Relaxed crystal structures

NpCu2Ge2 (I4/mmm), relaxed in r2SCAN:
{"group": "I4/mmm", "cell": {"a": 4.09, "c": 10.265}, "sites": [["Np", "2a", 0, 0, 0], ["Cu", "4d", 0, 0.5, 0.25], ["Ge", "4e", 0, 0, 0.3784]]}
